Relaxed structures: Pm-3n Cr3Si(110) on Fm-3m TaN(100)

2 cells of Cr3Si(110) on 6 of TaN(100), with [1-10] along [011]; the film is strained by +4.2% and −1.7% in the plane and −0.3% along its normal. The learned potential PET-MAD placed the film on the substrate, for up to three pairs of terminations. DFT then relaxed up to 6 Å on each side of the interface, with the rest of the substrate held and the rest of the film rigid, and the same atoms of each slab alone.

The interface (48 Cr, 36 N, 16 Si and 36 Ta atoms), relaxed in r2SCAN+rVV10:
136
Lattice="6.2063 0 0 0 9.3095 0 0 0 38.4" pbc="T T F"
N 2.826 3.003 6.782
N 5.929 3.003 6.782
N 2.826 6.106 6.782
N 5.929 6.106 6.782
N 2.826 9.209 6.782
N 5.929 9.209 6.782
Ta 1.272 1.448 7.143
Ta 4.376 1.448 7.143
Ta 1.272 4.551 7.143
Ta 4.376 4.551 7.143
Ta 1.272 7.654 7.143
Ta 4.376 7.654 7.143
Ta 2.865 3.025 9.069
Ta 5.969 3.025 9.069
Ta 2.865 6.128 9.069
Ta 5.969 6.128 9.069
Ta 2.865 9.231 9.069
Ta 5.969 9.231 9.069
N 1.314 1.476 9.32
N 4.418 1.476 9.32
N 1.314 4.58 9.32
N 4.418 4.58 9.32
N 1.314 7.683 9.32
N 4.418 7.683 9.32
N 2.802 3.011 11.323
N 5.905 3.011 11.323
N 2.802 6.114 11.323
N 5.905 6.114 11.323
N 2.802 9.217 11.323
N 5.905 9.217 11.323
Ta 1.259 1.462 11.534
Ta 4.362 1.462 11.534
Ta 1.259 4.565 11.534
Ta 4.362 4.565 11.534
Ta 1.259 7.668 11.534
Ta 4.362 7.668 11.534
Ta 2.597 0.057 13.564
N 0.81 1.472 13.58
N 4.373 1.461 13.611
Ta 2.601 2.869 13.584
Ta 5.909 3.238 13.591
Ta 3.113 6.118 13.571
Ta 6.005 6.115 13.574
N 1.426 7.521 13.638
N 4.076 7.996 13.634
Ta 5.907 9.015 13.608
N 4.075 4.246 13.656
N 1.428 4.708 13.659
Ta 1.298 1.455 15.681
Ta 4.132 1.46 15.708
Ta 4.482 4.707 15.699
Ta 4.477 7.524 15.675
Ta 1.209 7.756 15.733
N 5.827 2.937 15.803
Ta 1.183 4.511 15.776
N 2.788 6.118 15.787
N 2.823 9.125 15.827
N 5.829 9.283 15.849
N 2.808 3.11 15.855
N 6.053 6.134 16.05
N 1.307 1.418 17.756
N 4.305 1.463 17.84
N 4.345 4.556 17.846
N 4.352 7.667 17.802
N 1.32 7.696 17.901
Ta 5.899 2.948 18.024
N 1.245 4.585 17.96
Ta 2.837 9.223 18.244
Ta 5.915 9.242 18.177
Ta 2.779 3.028 18.271
Ta 2.822 6.114 18.343
Ta 5.948 6.236 18.329
Cr 4.554 1.448 19.802
Cr 4.599 4.759 19.838
Cr 0.943 3.918 19.905
Cr 1.113 7.955 19.867
Cr 2.999 7.036 20.83
Cr 2.898 0.076 20.867
Cr 2.852 2.404 20.878
Cr 2.804 4.742 20.919
Cr 0.523 5.912 21.243
Cr 0.528 1.195 21.255
Cr 5.284 8.231 21.256
Cr 5.293 3.461 21.471
Si 4.526 5.842 22.244
Si 4.502 1.189 22.293
Si 1.293 3.504 22.344
Si 1.312 8.181 22.291
Cr 2.056 1.184 23.026
Cr 2.09 5.876 23.044
Cr 3.746 8.188 23.028
Cr 3.683 3.523 23.088
Cr 6.001 0.035 23.836
Cr 5.993 4.698 23.846
Cr 5.996 7.018 23.834
Cr 5.99 2.346 23.864
Cr 3.653 1.197 24.62
Cr 3.659 5.858 24.615
Cr 2.14 8.179 24.616
Cr 2.12 3.534 24.654
Si 1.343 1.2 25.419
Si 4.446 3.526 25.418
Si 1.343 5.855 25.419
Si 4.446 8.181 25.418
Cr 5.21 1.198 26.199
Cr 0.576 3.528 26.2
Cr 5.21 5.853 26.199
Cr 0.576 8.183 26.2
Cr 2.894 0.036 26.981
Cr 2.894 2.365 26.981
Cr 2.894 4.691 26.981
Cr 2.894 7.019 26.981
Cr 0.568 1.2 27.772
Cr 5.217 3.526 27.775
Cr 0.568 5.855 27.772
Cr 5.217 8.181 27.775
Si 1.338 3.528 28.549
Si 1.338 8.182 28.549
Si 4.449 1.201 28.55
Si 4.449 5.856 28.55
Cr 2.173 1.199 29.348
Cr 3.611 3.528 29.346
Cr 2.173 5.854 29.348
Cr 3.611 8.183 29.346
Cr 5.995 0.035 30.092
Cr 5.997 2.365 30.09
Cr 5.995 4.69 30.092
Cr 5.997 7.019 30.09
Cr 3.738 1.2 30.933
Cr 2.046 3.53 30.934
Cr 3.738 5.854 30.933
Cr 2.046 8.184 30.934
Si 1.345 1.201 31.596
Si 4.44 3.527 31.594
Si 1.345 5.856 31.596
Si 4.44 8.182 31.594

The strained slab of Pm-3n Cr3Si(110) alone (48 Cr and 16 Si atoms), relaxed in r2SCAN+rVV10:
64
Lattice="6.2063 0 0 0 9.3095 0 0 0 25.6" pbc="T T F"
Cr 5.133 1.141 6.984
Cr 0.684 3.564 6.986
Cr 5.145 5.802 6.982
Cr 0.674 8.202 6.985
Cr 2.91 0.02 7.796
Cr 2.908 2.345 7.797
Cr 2.9 4.679 7.797
Cr 2.909 6.998 7.796
Cr 0.543 1.183 8.305
Cr 5.28 3.513 8.3
Cr 0.546 5.844 8.306
Cr 5.273 8.163 8.308
Si 4.474 1.183 9.291
Si 1.346 3.511 9.294
Si 4.474 5.834 9.288
Si 1.346 8.168 9.29
Cr 2.094 1.185 10.027
Cr 3.726 3.508 10.027
Cr 2.095 5.842 10.028
Cr 3.726 8.162 10.027
Cr 6.013 0.02 10.824
Cr 6.013 2.348 10.822
Cr 6.013 4.676 10.824
Cr 6.012 7.002 10.822
Cr 3.657 1.183 11.605
Cr 2.163 3.511 11.606
Cr 3.658 5.839 11.605
Cr 2.161 8.166 11.606
Si 1.359 1.184 12.401
Si 4.462 3.51 12.4
Si 1.359 5.839 12.401
Si 4.462 8.165 12.4
Cr 5.226 1.182 13.181
Cr 0.592 3.513 13.182
Cr 5.226 5.837 13.181
Cr 0.592 8.167 13.182
Cr 2.91 0.021 13.963
Cr 2.91 2.349 13.963
Cr 2.91 4.676 13.963
Cr 2.91 7.004 13.963
Cr 0.584 1.184 14.754
Cr 5.232 3.51 14.757
Cr 0.584 5.839 14.754
Cr 5.232 8.165 14.757
Si 4.465 1.185 15.532
Si 1.354 3.512 15.531
Si 4.465 5.84 15.532
Si 1.354 8.167 15.531
Cr 2.189 1.183 16.33
Cr 3.627 3.513 16.328
Cr 2.189 5.838 16.33
Cr 3.627 8.167 16.328
Cr 6.011 0.02 17.073
Cr 6.013 2.349 17.072
Cr 6.011 4.674 17.073
Cr 6.013 7.004 17.072
Cr 3.754 1.184 17.915
Cr 2.062 3.514 17.915
Cr 3.754 5.839 17.915
Cr 2.062 8.169 17.915
Si 1.361 1.186 18.578
Si 4.455 3.511 18.576
Si 1.361 5.84 18.578
Si 4.455 8.166 18.576

The interface (48 Cr, 36 N, 16 Si and 36 Ta atoms), relaxed in r2SCAN+rVV10:
136
Lattice="6.2063 0 0 0 9.3095 0 0 0 38.4" pbc="T T F"
N 2.826 3.003 6.548
N 5.929 3.003 6.548
N 2.826 6.106 6.548
N 5.929 6.106 6.548
N 2.826 9.209 6.548
N 5.929 9.209 6.548
Ta 1.272 1.448 6.909
Ta 4.376 1.448 6.909
Ta 1.272 4.551 6.909
Ta 4.376 4.551 6.909
Ta 1.272 7.654 6.909
Ta 4.376 7.654 6.909
Ta 2.865 3.025 8.834
Ta 5.969 3.025 8.834
Ta 2.865 6.128 8.834
Ta 5.969 6.128 8.834
Ta 2.865 9.231 8.834
Ta 5.969 9.231 8.834
N 1.314 1.476 9.086
N 4.418 1.476 9.086
N 1.314 4.58 9.086
N 4.418 4.58 9.086
N 1.314 7.683 9.086
N 4.418 7.683 9.086
N 2.802 3.011 11.089
N 5.905 3.011 11.089
N 2.802 6.114 11.089
N 5.905 6.114 11.089
N 2.802 9.217 11.089
N 5.905 9.217 11.089
Ta 1.259 1.462 11.3
Ta 4.362 1.462 11.3
Ta 1.259 4.565 11.3
Ta 4.362 4.565 11.3
Ta 1.259 7.668 11.3
Ta 4.362 7.668 11.3
Ta 2.716 3.065 13.345
Ta 6.114 3.074 13.281
Ta 6.023 6.107 13.318
Ta 2.953 6.192 13.277
Ta 3.012 9.195 13.312
Ta 5.844 9.273 13.339
N 4.397 1.656 13.413
N 1.356 1.336 13.484
N 4.427 4.55 13.514
N 1.324 7.744 13.457
N 1.399 4.733 13.576
N 4.514 7.603 13.634
Ta 4.415 1.355 15.545
N 2.914 3.047 15.546
N 5.825 3.03 15.452
N 6.078 9.183 15.519
N 2.843 9.283 15.546
N 2.91 6.085 15.573
Ta 1.527 7.648 15.615
Ta 1.264 1.624 15.67
N 6.065 6.205 15.651
Ta 1.255 4.459 15.753
Ta 4.473 4.666 15.765
Ta 4.425 7.723 15.857
Ta 5.874 0.001 17.703
N 1.411 1.458 17.745
N 4.338 1.558 17.653
Ta 5.982 2.999 17.68
N 1.435 7.793 17.705
N 1.566 4.549 17.805
N 4.359 4.584 17.928
Ta 5.918 6.096 18.034
N 4.375 7.579 18.017
Ta 3.076 9.283 18.253
Ta 3.009 2.972 18.405
Ta 2.898 6.097 18.777
Si 1.036 4.057 19.643
Si 1.089 8.213 19.563
Cr 0.773 1.415 19.852
Cr 4.896 4.156 20.003
Cr 4.907 8.23 20.015
Cr 0.474 6.173 20.4
Cr 2.742 0.351 20.853
Cr 2.736 2.695 20.914
Cr 2.708 5.011 21.052
Cr 2.708 7.336 21.059
Cr 5.036 1.517 21.496
Cr 4.993 6.168 21.703
Cr 0.306 8.511 21.748
Cr 0.296 3.847 21.795
Si 1.118 1.51 22.42
Si 4.249 3.812 22.485
Si 4.256 8.542 22.473
Si 1.136 6.175 22.609
Cr 3.503 1.514 23.236
Cr 1.908 3.815 23.317
Cr 3.477 6.174 23.325
Cr 1.909 8.522 23.304
Cr 5.799 0.37 24.067
Cr 5.796 2.66 24.067
Cr 5.78 5.003 24.094
Cr 5.78 7.345 24.091
Cr 1.935 1.515 24.828
Cr 3.481 3.832 24.864
Cr 1.939 6.175 24.884
Cr 3.481 8.512 24.858
Si 4.248 1.516 25.662
Si 1.145 3.845 25.662
Si 4.248 6.171 25.662
Si 1.145 8.5 25.662
Cr 0.378 1.518 26.444
Cr 5.012 3.843 26.442
Cr 0.378 6.173 26.444
Cr 5.012 8.498 26.442
Cr 2.698 0.349 27.229
Cr 2.697 2.686 27.229
Cr 2.698 5.004 27.229
Cr 2.697 7.341 27.229
Cr 5.033 1.516 27.991
Cr 0.389 3.844 28.04
Cr 5.033 6.17 27.991
Cr 0.389 8.499 28.04
Si 1.146 1.517 28.755
Si 4.24 3.846 28.767
Si 1.146 6.171 28.755
Si 4.24 8.501 28.767
Cr 3.4 1.517 29.616
Cr 3.4 6.172 29.616
Cr 1.952 3.842 29.748
Cr 1.952 8.497 29.748
Cr 5.794 0.378 30.285
Cr 5.79 2.653 30.282
Cr 5.794 5.033 30.285
Cr 5.79 7.308 30.282
Cr 1.922 1.51 31.037
Cr 1.922 6.164 31.037
Cr 3.715 3.845 31.133
Cr 3.715 8.5 31.133
Si 4.283 1.516 31.887
Si 4.283 6.171 31.887

The strained slab of Pm-3n Cr3Si(110) alone (48 Cr and 16 Si atoms), relaxed in r2SCAN+rVV10:
64
Lattice="6.2063 0 0 0 9.3095 0 0 0 25.6" pbc="T T F"
Si 1.104 3.859 6.575
Si 1.104 8.514 6.575
Cr 0.525 1.532 7.289
Cr 0.525 6.187 7.289
Cr 4.938 3.858 7.366
Cr 4.938 8.513 7.366
Cr 2.634 0.339 8.158
Cr 2.634 2.724 8.158
Cr 2.634 4.994 8.158
Cr 2.634 7.378 8.158
Cr 5.001 1.531 8.669
Cr 5.001 6.186 8.669
Cr 0.235 3.859 8.829
Cr 0.235 8.514 8.829
Si 1.072 1.532 9.661
Si 4.196 3.859 9.674
Si 1.072 6.186 9.661
Si 4.196 8.513 9.674
Cr 3.449 1.531 10.416
Cr 3.449 6.186 10.416
Cr 1.85 3.859 10.456
Cr 1.85 8.514 10.456
Cr 5.748 0.374 11.225
Cr 5.748 2.689 11.225
Cr 5.748 5.029 11.225
Cr 5.748 7.344 11.225
Cr 1.905 1.532 11.994
Cr 3.411 3.859 12.004
Cr 1.905 6.187 11.994
Cr 3.411 8.514 12.004
Si 4.202 1.531 12.799
Si 1.098 3.86 12.8
Si 4.202 6.186 12.799
Si 1.098 8.514 12.8
Cr 0.332 1.533 13.581
Cr 4.966 3.858 13.58
Cr 0.332 6.188 13.581
Cr 4.966 8.513 13.58
Cr 2.651 0.364 14.366
Cr 2.651 2.701 14.366
Cr 2.651 5.019 14.366
Cr 2.651 7.356 14.366
Cr 4.987 1.53 15.128
Cr 4.987 6.185 15.128
Cr 0.343 3.859 15.177
Cr 0.343 8.514 15.177
Si 1.1 1.532 15.892
Si 4.194 3.861 15.904
Si 1.1 6.186 15.892
Si 4.194 8.516 15.904
Cr 3.354 1.532 16.753
Cr 3.354 6.187 16.753
Cr 1.906 3.857 16.885
Cr 1.906 8.512 16.885
Cr 5.747 0.393 17.422
Cr 5.743 2.668 17.419
Cr 5.747 5.048 17.422
Cr 5.743 7.323 17.419
Cr 1.876 1.525 18.174
Cr 1.876 6.179 18.174
Cr 3.668 3.86 18.27
Cr 3.668 8.515 18.27
Si 4.237 1.531 19.025
Si 4.237 6.186 19.025

The interface (48 Cr, 36 N, 16 Si and 36 Ta atoms), relaxed in r2SCAN+rVV10:
136
Lattice="6.2063 0 0 0 9.3095 0 0 0 38.4" pbc="T T F"
N 2.826 3.003 6.712
N 5.929 3.003 6.712
N 2.826 6.106 6.712
N 5.929 6.106 6.712
N 2.826 9.209 6.712
N 5.929 9.209 6.712
Ta 1.272 1.448 7.073
Ta 4.376 1.448 7.073
Ta 1.272 4.551 7.073
Ta 4.376 4.551 7.073
Ta 1.272 7.654 7.073
Ta 4.376 7.654 7.073
Ta 2.865 3.025 8.999
Ta 5.969 3.025 8.999
Ta 2.865 6.128 8.999
Ta 5.969 6.128 8.999
Ta 2.865 9.231 8.999
Ta 5.969 9.231 8.999
N 1.314 1.476 9.25
N 4.418 1.476 9.25
N 1.314 4.58 9.25
N 4.418 4.58 9.25
N 1.314 7.683 9.25
N 4.418 7.683 9.25
N 2.802 3.011 11.253
N 5.905 3.011 11.253
N 2.802 6.114 11.253
N 5.905 6.114 11.253
N 2.802 9.217 11.253
N 5.905 9.217 11.253
Ta 1.259 1.462 11.465
Ta 4.362 1.462 11.465
Ta 1.259 4.565 11.465
Ta 4.362 4.565 11.465
Ta 1.259 7.668 11.465
Ta 4.362 7.668 11.465
Ta 5.951 2.806 13.54
Ta 3.039 3.163 13.513
N 1.263 4.567 13.532
N 4.828 4.568 13.543
Ta 3.039 5.97 13.515
Ta 5.95 6.331 13.538
Ta 2.525 9.222 13.496
Ta 5.841 9.223 13.523
N 4.223 1.329 13.562
N 1.569 1.784 13.569
N 1.57 7.35 13.569
N 4.224 7.806 13.562
Ta 1.175 1.31 15.625
Ta 1.527 4.568 15.648
Ta 4.361 4.565 15.638
Ta 1.175 7.822 15.626
N 2.85 9.222 15.636
Ta 4.421 1.541 15.692
Ta 4.426 7.596 15.691
N 2.831 2.936 15.77
N 6.014 3.075 15.804
N 6.014 6.058 15.803
N 2.833 6.199 15.77
N 5.777 9.223 15.922
N 1.262 1.413 17.742
N 1.261 7.721 17.742
N 4.28 1.499 17.785
N 1.433 4.567 17.751
N 4.386 4.567 17.805
N 4.281 7.637 17.785
Ta 5.986 3.056 18.179
Ta 5.985 6.079 18.18
Ta 5.825 9.222 18.26
Ta 2.865 2.998 18.366
Ta 2.865 6.137 18.363
Ta 2.574 9.221 18.634
Si 4.484 4.568 19.993
Si 1.274 2.141 20.122
Si 1.276 6.997 20.121
Si 4.481 9.223 20.324
Cr 5.123 2.247 20.596
Cr 0.672 4.569 20.634
Cr 5.123 6.889 20.596
Cr 0.657 9.223 20.783
Cr 2.887 3.395 21.491
Cr 2.887 5.741 21.491
Cr 2.874 1.092 21.551
Cr 2.875 8.044 21.552
Cr 5.279 4.568 22.246
Cr 0.494 2.268 22.302
Cr 0.494 6.869 22.302
Cr 5.27 9.223 22.438
Si 4.425 2.263 23.067
Si 1.352 4.568 23.068
Si 4.426 6.872 23.068
Si 1.343 9.223 23.118
Cr 2.102 2.251 23.885
Cr 3.67 4.568 23.882
Cr 2.103 6.885 23.885
Cr 3.652 9.223 23.908
Cr 5.981 1.09 24.675
Cr 5.988 3.403 24.651
Cr 5.988 5.733 24.651
Cr 5.981 8.046 24.675
Cr 3.666 2.242 25.458
Cr 2.093 4.567 25.461
Cr 3.666 6.896 25.458
Cr 2.093 9.221 25.461
Si 1.329 2.242 26.241
Si 4.432 4.568 26.24
Si 1.329 6.897 26.241
Si 4.432 9.223 26.24
Cr 5.218 2.24 27.011
Cr 0.539 4.569 27.012
Cr 5.218 6.895 27.011
Cr 0.539 9.224 27.012
Cr 2.879 1.077 27.807
Cr 2.88 3.406 27.806
Cr 2.879 5.732 27.807
Cr 2.88 8.061 27.806
Cr 0.561 2.24 28.592
Cr 5.198 4.567 28.593
Cr 0.561 6.895 28.592
Cr 5.198 9.222 28.593
Si 4.419 2.241 29.312
Si 1.34 4.567 29.313
Si 4.419 6.896 29.312
Si 1.34 9.221 29.313
Cr 2.168 2.237 30.327
Cr 3.591 4.566 30.327
Cr 2.168 6.892 30.327
Cr 3.591 9.221 30.327
Cr 5.981 1.077 30.802
Cr 5.986 3.396 30.805
Cr 5.981 5.732 30.802
Cr 5.986 8.05 30.805
Cr 3.769 2.235 31.595
Cr 1.999 4.563 31.595
Cr 3.769 6.89 31.595
Cr 1.999 9.217 31.595

The strained slab of Pm-3n Cr3Si(110) alone (48 Cr and 16 Si atoms), relaxed in r2SCAN+rVV10:
64
Lattice="6.2063 0 0 0 9.3095 0 0 0 25.6" pbc="T T F"
Si 1.363 2.273 7.053
Si 4.5 4.6 7.053
Si 1.363 6.927 7.053
Si 4.5 9.255 7.053
Cr 5.192 2.273 7.658
Cr 0.671 4.6 7.659
Cr 5.192 6.927 7.658
Cr 0.671 9.255 7.659
Cr 2.931 1.109 8.515
Cr 2.931 3.436 8.515
Cr 2.931 5.764 8.515
Cr 2.931 8.091 8.515
Cr 0.522 2.273 9.27
Cr 5.34 4.6 9.27
Cr 0.522 6.927 9.27
Cr 5.34 9.255 9.27
Si 4.475 2.272 10.059
Si 1.387 4.6 10.06
Si 4.475 6.927 10.059
Si 1.387 9.255 10.06
Cr 2.159 2.272 10.862
Cr 3.703 4.6 10.863
Cr 2.159 6.927 10.862
Cr 3.703 9.254 10.863
Cr 6.035 1.109 11.635
Cr 6.034 3.436 11.635
Cr 6.035 5.764 11.635
Cr 6.035 8.091 11.635
Cr 3.718 2.273 12.429
Cr 2.145 4.599 12.432
Cr 3.718 6.928 12.429
Cr 2.145 9.253 12.432
Si 1.381 2.274 13.211
Si 4.484 4.6 13.211
Si 1.381 6.929 13.211
Si 4.484 9.255 13.211
Cr 5.269 2.272 13.982
Cr 0.591 4.601 13.983
Cr 5.269 6.927 13.982
Cr 0.591 9.255 13.983
Cr 2.93 1.109 14.778
Cr 2.931 3.438 14.777
Cr 2.93 5.763 14.778
Cr 2.931 8.092 14.777
Cr 0.613 2.272 15.563
Cr 5.25 4.599 15.564
Cr 0.613 6.926 15.563
Cr 5.25 9.254 15.564
Si 4.47 2.273 16.283
Si 1.391 4.598 16.284
Si 4.47 6.928 16.283
Si 1.391 9.253 16.284
Cr 2.22 2.269 17.298
Cr 3.642 4.598 17.298
Cr 2.22 6.924 17.298
Cr 3.642 9.253 17.298
Cr 6.032 1.109 17.772
Cr 6.037 3.428 17.775
Cr 6.032 5.764 17.772
Cr 6.037 8.082 17.775
Cr 3.82 2.267 18.566
Cr 2.05 4.595 18.566
Cr 3.82 6.922 18.566
Cr 2.05 9.249 18.566
